Relaxed surfaces of ScZr3N (Pm-3m)

Miller indices refer to the conventional cell with roughly a = 4.6 Å. A slab's termination, or an adsorbate's site, needn't be the most stable one. Unless it was free, the lattice is the bulk crystal's, which may come from another functional.

A (100) slab (3 N, 3 Sc and 9 Zr atoms), relaxed in r2SCAN with the first 5 atoms held:
15
Lattice="4.5673 0 0 0 4.5673 0 0 0 26.4183" pbc="T T F"
Zr 2.284 0 12.067
Zr 0 2.284 12.067
N 2.284 2.284 12.067
Sc 0 0 14.351
Zr 2.284 2.284 14.351
N 2.284 2.284 7.346
Zr 2.284 0 7.564
Zr 0 2.284 7.564
Sc 0 0 9.751
Zr 2.284 2.284 9.771
N 2.284 2.284 16.56
Zr 2.284 0 16.702
Zr 0 2.284 16.702
Zr 2.284 2.284 18.739
Sc 0 0 18.936

A (111) slab (12 N, 12 Sc and 36 Zr atoms), relaxed in r2SCAN:
60
Lattice="6.4592 0 0 0 11.1876 0 0 0 30.8217" pbc="T T F"
N 0 11.172 8.611
Sc 0 3.771 8.827
Sc 3.23 9.271 8.848
Zr 1.724 1.037 8.857
Zr 4.736 1.037 8.857
Zr 3.23 3.713 8.923
Zr 1.529 6.529 8.924
Zr 4.931 6.529 8.924
Zr 0 9.145 8.891
N 3.23 1.919 10.21
N 0 7.401 10.251
Sc 0 11.186 11.223
Sc 3.23 5.595 11.394
Zr 3.23 11.172 11.402
Zr 1.596 2.824 11.456
Zr 4.864 2.824 11.456
Zr 0 5.565 11.521
Zr 1.631 8.387 11.462
Zr 4.828 8.387 11.462
N 0 3.717 12.817
N 3.23 9.332 12.784
Zr 0 1.847 14.062
Sc 3.23 1.871 14.093
Zr 1.616 4.653 14.12
Zr 4.843 4.653 14.12
Sc 0 7.452 14.119
Zr 3.23 7.466 14.111
Zr 1.61 10.269 14.051
Zr 4.849 10.269 14.051
N 3.23 5.602 15.434
N 0 11.179 15.388
Zr 1.613 0.941 16.701
Zr 4.846 0.941 16.701
Sc 0 3.723 16.729
Zr 0 9.316 16.711
Sc 3.23 9.329 16.702
Zr 3.23 3.746 16.759
Zr 1.62 6.513 16.77
Zr 4.839 6.513 16.77
N 3.23 1.877 18.005
N 0 7.45 18.038
Zr 3.23 0.029 19.301
Zr 1.634 2.77 19.365
Zr 4.825 2.77 19.365
Zr 0 5.609 19.419
Zr 1.599 8.394 19.359
Zr 4.86 8.394 19.359
Sc 0 11.186 19.427
Sc 3.23 5.596 19.599
N 0 3.675 20.612
N 3.23 9.381 20.571
Zr 0 1.881 21.899
Zr 3.23 7.636 21.931
Zr 1.701 10.253 21.898
Zr 4.758 10.253 21.898
Sc 3.23 1.822 21.995
Zr 1.506 4.557 21.964
Zr 4.953 4.557 21.964
Sc 0 7.511 21.973
N 3.23 5.61 22.21

A (211) slab (6 N, 6 Sc and 18 Zr atoms), relaxed in r2SCAN with the first 13 atoms held:
30
Lattice="6.4592 0 0 0 7.9108 0 0 0 26.1876" pbc="T T F"
Sc 0 2.637 11.229
Zr 3.23 2.637 11.229
N 0 6.592 11.229
Zr 1.615 5.274 12.162
Zr 4.844 5.274 12.162
Zr 0 0 13.094
Sc 3.23 0 13.094
N 3.23 3.955 13.094
Zr 1.615 2.637 14.026
Zr 4.844 2.637 14.026
N 0 1.318 14.958
Sc 0 5.274 14.958
Zr 3.23 5.274 14.958
Sc 0 7.735 7.573
Zr 3.23 0.041 7.706
Zr 1.67 2.46 8.428
Zr 4.789 2.46 8.428
Sc 3.23 5.252 9.258
N 3.23 1.279 9.477
Zr 0 5.248 9.493
Zr 1.603 7.864 10.307
Zr 4.856 7.864 10.307
Zr 1.633 0.034 15.784
Zr 4.826 0.034 15.784
Zr 0 2.574 16.719
Sc 3.23 2.78 16.84
N 3.23 6.857 16.843
N 0 4.442 17.567
Zr 1.707 5.534 17.644
Zr 4.752 5.534 17.644

A (311) slab (16 N, 16 Sc and 48 Zr atoms), relaxed in r2SCAN:
80
Lattice="11.1876 0 0 -3.7292 12.3684 0 0 0 26.0168" pbc="T T F"
Sc 1.728 0.524 8.231
Zr 7.199 0.67 8.178
Sc -0.347 6.643 8.215
Zr 4.497 9.601 8.174
Zr 6.386 3.584 8.29
Zr 5.427 6.722 8.287
Zr 0.927 3.641 8.415
Zr -0.91 9.86 8.408
N 4.785 11.559 8.634
N 5.395 1.731 8.769
N 3.573 7.721 8.756
Sc 9.269 2.844 9.495
Zr 2.709 5.855 9.53
Zr 1.797 8.911 9.507
Sc 7.442 8.937 9.493
Zr 0.856 12.119 9.525
Zr 3.649 2.82 9.552
Zr 6.528 12.079 9.685
Zr 8.332 5.893 9.77
N 1.796 3.919 10.305
N -0.015 10.111 10.27
Sc 3.763 11.248 10.683
Sc 5.59 5.066 10.825
Zr 6.535 1.986 10.902
Zr -0.052 5.075 10.944
Zr -0.949 8.127 10.948
Zr 4.681 8.139 10.896
Zr 0.897 1.945 10.968
Zr -1.88 11.246 10.971
N -1.864 6.19 11.736
N -3.724 12.363 11.71
Zr 0.988 10.404 12.241
Sc 3.721 1.12 12.284
Zr 9.305 1.11 12.318
Zr 2.777 4.226 12.291
Zr 8.382 4.199 12.333
Sc 1.875 7.314 12.273
Zr 7.45 7.326 12.339
Zr 6.519 10.396 12.319
N 7.462 2.235 13.008
N 5.591 8.447 13.009
Zr 6.533 0.286 13.697
Sc -0.011 3.367 13.744
Zr 5.602 3.356 13.678
Zr -0.912 6.456 13.726
Zr 4.67 6.483 13.684
Sc -1.857 9.561 13.733
Zr 3.747 9.572 13.699
Zr 0.876 0.278 13.776
N 3.729 4.491 14.28
N 1.859 10.687 14.307
Zr 0.967 8.737 15.049
Zr 0.016 11.804 15.046
Zr 8.371 2.543 15.12
Zr 2.813 2.555 15.068
Zr 1.917 5.607 15.072
Zr 6.517 8.696 15.114
Sc 7.463 5.615 15.191
Sc 5.56 11.803 15.334
N 1.879 0.57 15.747
N 0.069 6.763 15.712
Zr 4.721 4.789 16.247
Zr 2.795 10.971 16.332
Sc 5.611 1.745 16.524
Zr 0.067 1.77 16.51
Zr -0.844 4.827 16.486
Sc 3.783 7.838 16.522
Zr -1.785 7.862 16.465
Zr -2.721 10.932 16.492
N 7.657 8.95 17.248
N 9.48 2.961 17.26
N 4.538 11.491 17.383
Zr 2.774 0.822 17.609
Zr 0.938 7.041 17.602
Zr 7.625 3.96 17.73
Zr 6.666 7.098 17.727
Zr 8.555 1.081 17.843
Sc 2.212 4.039 17.802
Zr 5.853 10.012 17.839
Sc 0.136 10.158 17.786

A (311) slab (8 N, 8 Sc and 24 Zr atoms), relaxed in r2SCAN with the first 15 atoms held:
40
Lattice="6.4592 0 0 3.2296 10.7113 0 0 0 25.3282" pbc="T T F"
Zr 1.615 1.461 10.943
Zr 4.844 1.461 10.943
Sc 3.23 6.816 10.943
Zr 6.459 6.816 10.943
N 0 0 11.631
Zr 3.23 3.895 12.32
Sc 6.459 3.895 12.32
Zr 4.844 9.251 12.32
Zr 8.074 9.251 12.32
N 6.459 7.79 13.008
Sc 3.23 0.974 13.697
Zr 6.459 0.974 13.697
Zr 4.844 6.329 13.697
Zr 8.074 6.329 13.697
N 3.23 4.869 14.385
Sc 6.459 1.831 8.207
Zr 4.958 7.044 8.244
Zr 7.96 7.044 8.244
Zr 3.23 1.994 8.42
N 3.23 7.913 8.714
N 6.459 5.595 8.828
Sc 6.459 9.685 9.507
Zr 1.599 4.299 9.6
Zr 4.86 4.299 9.6
Zr 3.23 9.733 9.687
N 3.23 2.904 10.313
Zr 1.632 3.433 15.091
Zr 4.827 3.433 15.091
Zr 6.459 8.745 15.092
Sc 3.23 8.756 15.226
N 6.459 1.973 15.719
Zr 3.23 5.892 16.322
Zr 1.626 0.544 16.461
Zr 4.833 0.544 16.461
Sc 6.459 5.856 16.581
N 6.459 9.902 17.223
Zr 6.459 2.873 17.618
Sc 3.23 3.203 17.828
Zr 4.98 8.444 17.753
Zr 7.938 8.444 17.753

A (211) slab (12 N, 12 Sc and 36 Zr atoms), relaxed in r2SCAN:
60
Lattice="6.4592 0 0 0 15.8217 0 0 0 26.1876" pbc="T T F"
Zr 1.482 15.64 7.632
Zr 4.978 15.64 7.632
Sc 0 2.478 8.365
N 0 14.305 8.393
Sc 0 10.455 8.469
Zr 3.23 2.512 8.566
Zr 3.23 10.619 8.644
Zr 1.719 5.088 9.363
Zr 4.741 5.088 9.363
Zr 1.604 13.109 9.355
Zr 4.855 13.109 9.355
N 0 6.131 9.565
Sc 3.23 15.775 10.164
Sc 3.23 7.895 10.268
N 3.23 11.852 10.338
Zr 0 15.787 10.306
N 3.23 3.828 10.352
Zr 0 8.014 10.392
Zr 1.602 10.545 11.237
Zr 4.857 10.545 11.237
Zr 1.604 2.582 11.261
Zr 4.855 2.582 11.261
Sc 0 5.336 11.932
Zr 3.23 5.27 12.125
Sc 0 13.18 12.134
Zr 3.23 13.195 12.113
N 0 1.297 12.194
N 0 9.278 12.239
Zr 1.629 7.919 13.055
Zr 4.83 7.919 13.055
Zr 1.6 15.813 13.133
Zr 4.859 15.813 13.133
N 3.23 14.455 13.949
N 3.23 6.614 13.994
Zr 0 2.641 14.063
Zr 0 10.537 14.075
Sc 3.23 10.552 14.054
Sc 3.23 2.575 14.255
Zr 1.626 5.328 14.926
Zr 4.834 5.328 14.926
Zr 1.628 13.187 14.95
Zr 4.832 13.187 14.95
N 0 4.083 15.836
Zr 3.23 15.719 15.796
Sc 0 0.016 15.92
Zr 3.23 7.945 15.881
N 0 11.88 15.85
Sc 0 7.957 16.023
N 3.23 1.78 16.623
Zr 1.511 2.822 16.825
Zr 4.948 2.822 16.825
Zr 1.625 10.624 16.833
Zr 4.834 10.624 16.833
Zr 0 13.114 17.543
Zr 0 5.399 17.622
Sc 3.23 13.277 17.719
Sc 3.23 5.433 17.822
N 3.23 9.428 17.795
Zr 1.748 8.092 18.555
Zr 4.711 8.092 18.555

A (320) slab (18 N, 18 Sc and 54 Zr atoms), relaxed in r2SCAN:
90
Lattice="9.1346 0 0 0 16.4677 0 0 0 26.4007" pbc="T T F"
Zr 2.174 1.017 7.644
Zr 0.016 7.798 7.565
Sc 0.034 11.113 8.124
Zr 2.312 4.615 8.239
Sc 4.655 12.248 8.216
Zr 6.867 4.737 8.267
N 1.171 9.337 8.372
Zr 4.481 15.672 8.621
N 2.251 15.649 8.66
Zr 2.524 7.543 8.89
Zr 6.531 7.531 8.863
Zr 0.085 15.87 8.931
Sc 4.535 2.516 9.241
Sc 0.05 2.551 9.222
N 6.53 15.612 9.204
Zr 6.725 10.614 9.703
Zr 2.455 10.66 9.658
Zr 2.346 13.781 9.868
Zr 0.031 5.869 9.979
Zr 6.915 13.682 9.966
N 2.321 5.726 10.086
N 6.884 5.758 10.123
Zr 4.587 5.496 10.184
Sc 0.057 8.897 10.44
Zr 2.441 0.56 10.626
Zr 6.813 0.682 10.628
Sc 4.598 8.851 10.78
Zr 2.219 3.77 11.227
Zr 6.97 3.781 11.22
Zr 0.073 11.944 11.241
N 2.352 12.024 11.375
Zr 4.625 12.019 11.415
N 6.929 11.959 11.409
Sc 0.027 15.165 11.849
Sc 4.67 15.183 11.779
Zr 2.358 6.943 11.983
Zr 6.828 6.969 12.002
Zr 0.039 1.804 12.428
N 2.333 1.898 12.499
N 6.897 1.926 12.529
Zr 4.618 1.988 12.49
Zr 2.276 10.145 12.688
Zr 6.971 10.13 12.701
Sc 0.036 5.071 13.183
Sc 4.603 5.063 13.218
Zr 2.345 13.319 13.199
Zr 6.912 13.283 13.202
Zr 2.404 0.004 13.7
Zr 6.844 16.456 13.712
Zr 0.051 8.146 13.91
N 2.329 8.208 13.872
N 6.9 8.236 13.902
Zr 4.606 8.33 13.973
Zr 2.261 3.165 14.398
Zr 6.925 3.191 14.418
Sc 0.102 11.419 14.622
Sc 4.595 11.437 14.552
Zr 0.057 14.583 14.985
N 2.361 14.642 14.991
N 6.919 14.578 15.026
Zr 2.403 6.353 15.181
Zr 6.786 6.364 15.174
Zr 4.64 14.657 15.16
Sc 0.031 1.283 15.621
Zr 2.245 9.452 15.773
Zr 7.008 9.574 15.775
Sc 4.624 1.237 15.96
Zr 0.019 4.638 16.217
N 2.317 4.376 16.278
N 6.888 4.408 16.315
Zr 4.598 4.265 16.421
Zr 2.348 12.919 16.435
Zr 6.913 12.821 16.533
Zr 7.022 15.941 16.743
Zr 2.158 15.988 16.697
Sc 4.618 7.583 17.179
Sc 9.103 7.618 17.159
N 1.963 10.99 17.197
Zr 1.963 2.603 17.537
Zr 7.092 2.591 17.51
Zr 4.652 10.732 17.469
N 6.818 10.953 17.741
Zr 9.048 10.93 17.78
N 5.739 0.797 18.029
Zr 2.3 5.397 18.134
Zr 6.879 5.519 18.162
Sc 0.088 14.354 18.185
Sc 4.601 15.489 18.277
Zr 4.583 2.336 18.836
Zr 6.741 9.117 18.757

A (310) slab (8 N, 8 Sc and 24 Zr atoms), relaxed in r2SCAN with the first 15 atoms held:
40
Lattice="4.5673 0 0 0 14.4431 0 0 0 27.2767" pbc="T T F"
Sc 0 1.444 11.833
Zr 0 8.666 11.833
N 2.284 8.666 11.833
Zr 2.284 6.499 12.555
Zr 2.284 13.721 12.555
Zr 0 4.333 13.277
N 2.284 4.333 13.277
Sc 0 11.555 13.277
Zr 2.284 2.166 13.999
Zr 2.284 9.388 13.999
Zr 0 0 14.722
N 2.284 0 14.722
Sc 0 7.222 14.722
Zr 2.284 5.055 15.444
Zr 2.284 12.277 15.444
Sc 0 14.267 7.515
Zr 2.284 12.255 8.411
Zr 0 2.867 8.865
Sc 0 10.053 8.918
N 2.284 2.736 9.152
Zr 2.284 0.628 9.567
Zr 2.284 7.971 9.831
Zr 0 12.942 10.349
Sc 0 5.816 10.357
N 2.284 12.974 10.479
Zr 2.284 3.645 11.104
Zr 2.284 10.789 11.059
Sc 0 2.924 16.153
Zr 0 10.11 16.156
N 2.284 10.063 16.19
Zr 2.284 0.738 16.86
Zr 2.284 7.849 16.862
Zr 0 5.742 17.512
N 2.284 5.845 17.742
Sc 0 13.009 17.722
Zr 2.284 10.799 18.148
Zr 2.284 3.659 18.211
Zr 0 1.534 18.851
N 2.284 1.638 19.142
Zr 2.284 14.135 19.715

A (221) slab (7 N, 7 Sc and 21 Zr atoms), relaxed in r2SCAN with the first 12 atoms held:
35
Lattice="6.4592 0 0 3.2296 9.6888 0 0 0 25.6571" pbc="T T F"
Zr 3.23 2.153 11.306
Sc 6.459 2.153 11.306
N 3.23 4.306 12.067
Zr 4.844 9.15 12.067
Zr 8.074 9.15 12.067
Zr 3.23 6.459 12.829
Sc 6.459 6.459 12.829
Zr 1.615 3.768 13.59
Zr 4.844 3.768 13.59
N 3.23 8.612 13.59
Sc 3.23 1.077 14.351
Zr 6.459 1.077 14.351
Zr 6.459 3.685 8.228
Sc 3.23 3.37 8.359
N 6.459 1.721 8.672
Zr 1.693 0.644 9.124
Zr 4.766 0.644 9.124
N 6.459 5.48 9.348
Sc 3.23 7.567 9.708
Zr 6.459 7.613 9.716
Zr 1.692 4.909 10.59
Zr 4.767 4.909 10.59
N 6.459 9.67 10.569
N 6.459 3.22 15.083
Zr 4.823 8.095 15.1
Zr 8.096 8.095 15.1
Zr 6.459 5.396 15.733
Sc 3.23 5.377 15.924
N 6.459 7.501 16.513
Zr 1.517 2.736 16.578
Zr 4.942 2.736 16.578
Zr 6.459 9.499 17.408
Sc 3.23 9.604 17.479
Zr 4.954 6.894 17.945
Zr 7.964 6.894 17.945

A (310) slab (16 N, 16 Sc and 48 Zr atoms), relaxed in r2SCAN:
80
Lattice="9.1346 0 0 0 14.4431 0 0 0 26.5545" pbc="T T F"
Zr 8.913 7.156 7.431
Sc 0.03 14.031 7.496
Zr 2.416 4.791 8.285
Zr 6.717 4.854 8.37
N 1.364 6.596 8.386
Zr 2.328 12.239 8.451
Zr 6.845 12.268 8.454
N 6.893 2.806 8.831
N 2.327 2.747 8.868
Zr 0.033 2.877 8.876
Sc 9.101 10.131 8.921
Sc 4.644 10.065 8.96
Zr 4.61 2.802 9.228
Zr 2.193 0.678 9.521
Zr 7.019 0.71 9.53
Zr 2.227 8.016 9.738
Zr 6.941 8.011 9.76
Sc 0.055 5.802 10.166
Sc 4.582 5.748 10.348
Zr 4.601 13.054 10.338
Zr 0.027 12.924 10.421
N 2.315 13.007 10.431
N 6.88 13.019 10.437
Zr 2.193 3.532 11.147
Zr 7.01 3.536 11.152
Zr 2.354 10.841 11.178
Zr 6.841 10.836 11.189
Sc 4.608 1.434 11.812
Sc 0.032 1.467 11.811
Zr 4.601 8.654 11.811
Zr 0.039 8.653 11.86
N 2.328 8.679 11.865
N 6.881 8.666 11.88
Zr 6.868 6.449 12.462
Zr 2.329 6.468 12.466
Zr 2.292 13.824 12.511
Zr 6.902 13.822 12.514
Zr 4.598 4.238 13.177
N 2.316 4.34 13.274
N 6.884 4.326 13.28
Sc 0.033 11.533 13.289
Sc 4.6 11.576 13.265
Zr 0.03 4.427 13.378
Zr 2.335 9.287 14.041
Zr 6.859 9.285 14.044
Zr 2.3 2.216 14.093
Zr 6.896 2.198 14.089
Zr 0.033 0.012 14.744
N 2.314 0 14.674
Zr 4.607 0.013 14.695
Sc 0.04 7.232 14.743
Sc 4.6 7.199 14.744
N 6.896 14.43 14.69
Zr 2.443 5.13 15.402
Zr 6.761 5.134 15.408
Zr 2.274 12.274 15.366
Zr 6.922 12.268 15.377
N 2.313 10.09 16.118
N 6.883 10.102 16.123
Zr 4.594 10.185 16.134
Sc 0.015 2.918 16.207
Zr 0.033 10.056 16.217
Sc 4.622 2.864 16.388
Zr 6.795 0.649 16.817
Zr 2.374 0.655 16.794
Zr 2.452 7.956 17.025
Zr 6.76 7.988 17.034
Zr 0.043 5.864 17.326
Sc 0.077 13.044 17.595
Sc 4.534 12.978 17.634
Zr 4.6 5.789 17.678
N 2.325 5.86 17.724
N 6.895 5.919 17.686
Zr 2.278 10.841 18.101
Zr 6.896 10.87 18.103
N 5.931 2.07 18.168
Zr 2.15 3.812 18.185
Zr 6.983 3.875 18.27
Zr 4.345 1.51 19.123
Sc 4.598 9.078 19.059

A (221) slab (14 N, 14 Sc and 42 Zr atoms), relaxed in r2SCAN with the first 26 atoms held:
70
Lattice="6.4592 0 0 0 19.3775 0 0 0 25.6571" pbc="T T F"
N 0 1.077 11.306
Zr 1.615 5.921 11.306
Zr 4.844 5.921 11.306
N 3.23 10.765 11.306
Zr 1.615 15.61 11.306
Zr 4.844 15.61 11.306
Zr 0 3.23 12.067
Sc 3.23 3.23 12.067
Sc 0 12.918 12.067
Zr 3.23 12.918 12.067
Zr 1.615 0.538 12.829
Zr 4.844 0.538 12.829
N 0 5.383 12.829
Zr 1.615 10.227 12.829
Zr 4.844 10.227 12.829
N 3.23 15.071 12.829
Zr 0 7.536 13.59
Sc 3.23 7.536 13.59
Sc 0 17.224 13.59
Zr 3.23 17.224 13.59
N 3.23 0 14.351
Zr 1.615 4.844 14.351
Zr 4.844 4.844 14.351
N 0 9.689 14.351
Zr 1.615 14.533 14.351
Zr 4.844 14.533 14.351
Zr 3.23 0.488 7.522
Sc 0 0.131 7.593
Zr 1.522 16.812 8.376
Zr 4.937 16.812 8.376
N 3.23 2.276 8.456
Zr 1.743 7.129 8.454
Zr 4.716 7.129 8.454
Zr 3.23 4.409 8.887
Sc 0 4.474 8.884
Sc 3.23 14.083 9.02
Zr 0 14.19 9.038
N 0 12.155 9.21
Zr 1.556 1.703 9.825
Zr 4.904 1.703 9.825
Zr 1.694 11.208 9.797
Zr 4.765 11.208 9.797
N 3.23 6.447 9.852
N 0 16.245 9.853
Sc 3.23 18.348 10.392
Sc 0 8.542 10.518
Zr 0 18.366 10.574
Zr 3.23 8.577 10.707
Zr 0 11.877 14.95
Zr 3.23 2.088 15.083
Sc 3.23 11.912 15.139
Sc 0 2.106 15.265
N 3.23 4.209 15.804
N 0 14.007 15.805
Zr 1.674 18.751 15.832
Zr 4.785 18.751 15.832
Zr 1.536 9.246 15.86
Zr 4.924 9.246 15.86
N 3.23 8.299 16.447
Zr 3.23 6.264 16.619
Sc 0 6.371 16.637
Zr 0 16.045 16.77
Sc 3.23 15.98 16.773
Zr 1.486 13.325 17.203
Zr 4.973 13.325 17.203
N 0 18.178 17.201
Zr 1.708 3.642 17.281
Zr 4.751 3.642 17.281
Zr 0 0.589 18.135
Sc 3.23 0.946 18.064
